Relaxed structures from a DFT study of SiBr(CH3)2 adsorbed on Mo(110)

They can include metastable forms and reference structures, such as a clean host or a free molecule. Learned potentials proposed many of the starting structures, and made any amorphous part.

A slab (BrC2H6Mo64Si), relaxed in rev-vdW-DF2 with the first 32 atoms held:
74
Lattice="10.9074 0 0 -3.6358 10.2836 0 0 0 25" pbc="T T F"
Mo 0 0 6
Mo 2.727 0 6
Mo 5.454 0 6
Mo 8.181 0 6
Mo -0.909 2.571 6
Mo 1.818 2.571 6
Mo 4.545 2.571 6
Mo 7.272 2.571 6
Mo -1.818 5.142 6
Mo 0.909 5.142 6
Mo 3.636 5.142 6
Mo 6.363 5.142 6
Mo -2.727 7.713 6
Mo 0 7.713 6
Mo 2.727 7.713 6
Mo 5.454 7.713 6
Mo 0.909 1.285 8.226
Mo 3.636 1.285 8.226
Mo 6.363 1.285 8.226
Mo 9.089 1.285 8.226
Mo 0 3.856 8.226
Mo 2.727 3.856 8.226
Mo 5.454 3.856 8.226
Mo 8.181 3.856 8.226
Mo -0.909 6.427 8.226
Mo 1.818 6.427 8.226
Mo 4.545 6.427 8.226
Mo 7.272 6.427 8.226
Mo -1.818 8.998 8.226
Mo 0.909 8.998 8.226
Mo 3.636 8.998 8.226
Mo 6.363 8.998 8.226
Mo 4.542 2.585 10.444
Mo 6.338 5.117 10.421
Mo 2.739 0.018 10.455
Mo 5.452 0.004 10.479
Mo -0.905 2.569 10.454
Mo 1.822 2.575 10.453
Mo 7.276 2.57 10.47
Mo 3.632 5.144 10.452
Mo 9.083 5.143 10.473
Mo 0.898 5.155 10.465
Mo -2.724 7.707 10.45
Mo -0.017 7.727 10.497
Mo 2.726 7.712 10.452
Mo 5.455 7.709 10.46
Mo -3.626 10.27 10.478
Mo 4.552 10.276 10.462
Mo 0.833 1.339 12.611
Mo 3.586 1.321 12.606
Mo 6.378 1.295 12.587
Mo 9.088 1.284 12.614
Mo 0.004 3.841 12.591
Mo 2.733 3.839 12.602
Mo 8.187 3.846 12.605
Mo 5.457 3.875 12.58
Mo 1.849 6.426 12.594
Mo 4.54 6.445 12.61
Mo 7.225 6.395 12.579
Mo 1.013 8.943 12.634
Mo 3.658 9.008 12.607
Mo 6.383 9.004 12.641
Mo -0.897 6.41 12.697
Mo -1.827 9.06 12.684
Si -2.58 7.4 14.574
H -0.235 5.96 14.721
Br -0.272 9.984 14.7
C -1.024 6.492 15.327
H -0.459 7.214 15.936
H 6.618 8.652 15.912
H -1.435 5.694 15.967
C 7.515 8.064 16.154
H -2.688 8.701 16.712
H 7.218 7.221 16.798

A slab (BrC2H6Mo64Si), relaxed in rev-vdW-DF2 with the first 32 atoms held:
74
Lattice="10.9074 0 0 -3.6358 10.2836 0 0 0 25" pbc="T T F"
Mo 0 0 6
Mo 2.727 0 6
Mo 5.454 0 6
Mo 8.181 0 6
Mo -0.909 2.571 6
Mo 1.818 2.571 6
Mo 4.545 2.571 6
Mo 7.272 2.571 6
Mo -1.818 5.142 6
Mo 0.909 5.142 6
Mo 3.636 5.142 6
Mo 6.363 5.142 6
Mo -2.727 7.713 6
Mo 0 7.713 6
Mo 2.727 7.713 6
Mo 5.454 7.713 6
Mo 0.909 1.285 8.226
Mo 3.636 1.285 8.226
Mo 6.363 1.285 8.226
Mo 9.089 1.285 8.226
Mo 0 3.856 8.226
Mo 2.727 3.856 8.226
Mo 5.454 3.856 8.226
Mo 8.181 3.856 8.226
Mo -0.909 6.427 8.226
Mo 1.818 6.427 8.226
Mo 4.545 6.427 8.226
Mo 7.272 6.427 8.226
Mo -1.818 8.998 8.226
Mo 0.909 8.998 8.226
Mo 3.636 8.998 8.226
Mo 6.363 8.998 8.226
Mo 2.727 -0.001 10.458
Mo 8.18 0.004 10.464
Mo -0.908 2.573 10.469
Mo 1.817 2.567 10.465
Mo 4.545 2.573 10.458
Mo 7.27 2.57 10.46
Mo -1.82 5.146 10.46
Mo 0.908 5.138 10.461
Mo 3.627 5.139 10.459
Mo 6.355 5.145 10.461
Mo -2.726 7.715 10.454
Mo 0.008 7.712 10.462
Mo 2.735 7.706 10.479
Mo 5.453 7.713 10.477
Mo -3.633 10.282 10.465
Mo 1.822 10.282 10.459
Mo 0.913 1.288 12.605
Mo 3.638 1.29 12.599
Mo 6.371 1.289 12.605
Mo 9.088 1.31 12.596
Mo -0.006 3.839 12.592
Mo 2.727 3.834 12.592
Mo 5.447 3.871 12.603
Mo 8.177 3.856 12.603
Mo -0.928 6.429 12.59
Mo 1.802 6.407 12.637
Mo 4.602 6.41 12.632
Mo 7.316 6.408 12.602
Mo -1.813 8.998 12.603
Mo 0.893 9.021 12.595
Mo 6.403 8.998 12.594
Mo 3.588 9.053 12.619
H 1.433 7.216 14.624
Br 4.645 8.002 14.859
H 2.319 5.633 15.083
H 1.674 9.459 15.415
C 1.741 6.498 15.453
H 0.807 6.118 15.898
C 1.872 9.225 16.483
Si 2.771 7.556 16.689
H 2.412 10.072 16.93
H 0.894 9.144 16.991

A slab (BrC2H6Mo64Si), relaxed in rev-vdW-DF2 with the first 32 atoms held:
74
Lattice="10.9074 0 0 -3.6358 10.2836 0 0 0 25" pbc="T T F"
Mo 0 0 6
Mo 2.727 0 6
Mo 5.454 0 6
Mo 8.181 0 6
Mo -0.909 2.571 6
Mo 1.818 2.571 6
Mo 4.545 2.571 6
Mo 7.272 2.571 6
Mo -1.818 5.142 6
Mo 0.909 5.142 6
Mo 3.636 5.142 6
Mo 6.363 5.142 6
Mo -2.727 7.713 6
Mo 0 7.713 6
Mo 2.727 7.713 6
Mo 5.454 7.713 6
Mo 0.909 1.285 8.226
Mo 3.636 1.285 8.226
Mo 6.363 1.285 8.226
Mo 9.089 1.285 8.226
Mo 0 3.856 8.226
Mo 2.727 3.856 8.226
Mo 5.454 3.856 8.226
Mo 8.181 3.856 8.226
Mo -0.909 6.427 8.226
Mo 1.818 6.427 8.226
Mo 4.545 6.427 8.226
Mo 7.272 6.427 8.226
Mo -1.818 8.998 8.226
Mo 0.909 8.998 8.226
Mo 3.636 8.998 8.226
Mo 6.363 8.998 8.226
Mo 0.9 5.115 10.442
Mo -0.914 10.261 10.436
Mo 5.446 0.003 10.459
Mo 8.174 0.009 10.463
Mo -0.906 2.57 10.458
Mo 1.83 2.554 10.472
Mo 4.538 2.571 10.473
Mo 7.271 2.571 10.459
Mo -1.818 5.142 10.453
Mo 3.636 5.141 10.5
Mo 6.365 5.156 10.452
Mo -2.726 7.709 10.462
Mo 0 7.713 10.451
Mo 2.734 7.715 10.451
Mo 5.452 7.714 10.468
Mo 7.264 10.282 10.473
Mo 3.65 1.248 12.613
Mo 6.425 1.243 12.618
Mo 0.9 1.29 12.588
Mo 9.09 1.298 12.616
Mo 5.521 3.818 12.599
Mo -0.002 3.869 12.602
Mo 8.178 3.854 12.604
Mo -0.917 6.431 12.607
Mo 7.3 6.435 12.588
Mo 1.763 6.488 12.604
Mo -1.816 9.001 12.594
Mo 0.898 9.017 12.615
Mo 3.616 9.016 12.592
Mo 6.376 9.01 12.592
Mo 2.677 3.893 12.691
Mo 4.569 6.453 12.684
Br 4.114 2.795 14.708
Si 2.812 5.827 14.713
H 5.434 6.551 14.68
C 4.583 6.242 15.352
H 4.975 5.379 15.912
H 4.463 7.1 16.035
H 0.872 5.149 16.13
C 1.889 5.508 16.333
H 2.424 4.765 16.947
H 1.825 6.446 16.909

A slab (BrC2H6Mo64Si), relaxed in rev-vdW-DF2 with the first 32 atoms held:
74
Lattice="10.9074 0 0 -3.6358 10.2836 0 0 0 25" pbc="T T F"
Mo 0 0 6
Mo 2.727 0 6
Mo 5.454 0 6
Mo 8.181 0 6
Mo -0.909 2.571 6
Mo 1.818 2.571 6
Mo 4.545 2.571 6
Mo 7.272 2.571 6
Mo -1.818 5.142 6
Mo 0.909 5.142 6
Mo 3.636 5.142 6
Mo 6.363 5.142 6
Mo -2.727 7.713 6
Mo 0 7.713 6
Mo 2.727 7.713 6
Mo 5.454 7.713 6
Mo 0.909 1.285 8.226
Mo 3.636 1.285 8.226
Mo 6.363 1.285 8.226
Mo 9.089 1.285 8.226
Mo 0 3.856 8.226
Mo 2.727 3.856 8.226
Mo 5.454 3.856 8.226
Mo 8.181 3.856 8.226
Mo -0.909 6.427 8.226
Mo 1.818 6.427 8.226
Mo 4.545 6.427 8.226
Mo 7.272 6.427 8.226
Mo -1.818 8.998 8.226
Mo 0.909 8.998 8.226
Mo 3.636 8.998 8.226
Mo 6.363 8.998 8.226
Mo 2.73 0.01 10.459
Mo 5.451 -0.001 10.46
Mo -0.905 2.564 10.458
Mo 1.816 2.573 10.465
Mo 4.549 2.573 10.466
Mo 7.271 2.57 10.459
Mo 0.905 5.145 10.456
Mo 3.635 5.142 10.47
Mo 6.364 5.135 10.462
Mo 9.089 5.139 10.456
Mo -0.001 7.717 10.456
Mo 2.727 7.716 10.458
Mo 5.455 7.714 10.472
Mo 8.178 7.712 10.475
Mo -3.632 10.279 10.48
Mo 4.548 10.281 10.459
Mo 0.904 1.329 12.64
Mo 3.656 1.286 12.591
Mo 6.361 1.284 12.599
Mo 9.076 1.291 12.595
Mo 8.181 3.85 12.602
Mo -0.005 3.871 12.595
Mo 2.739 3.871 12.59
Mo 5.453 3.85 12.605
Mo -0.864 6.383 12.605
Mo 1.813 6.438 12.602
Mo 4.527 6.421 12.595
Mo 7.289 6.389 12.592
Mo -1.779 8.934 12.594
Mo 0.898 8.994 12.609
Mo 3.64 8.993 12.605
Mo 6.292 9.05 12.643
H 1.693 0.875 14.627
Br 7.649 8.276 14.816
H -0.016 1.41 15.161
C 1.017 1.198 15.483
H -0.317 9.648 15.545
H 1.452 2.123 15.897
C -0.667 9.644 16.597
Si -2.531 10.027 16.746
H 3.511 0.168 17.123
H -0.377 8.693 17.065
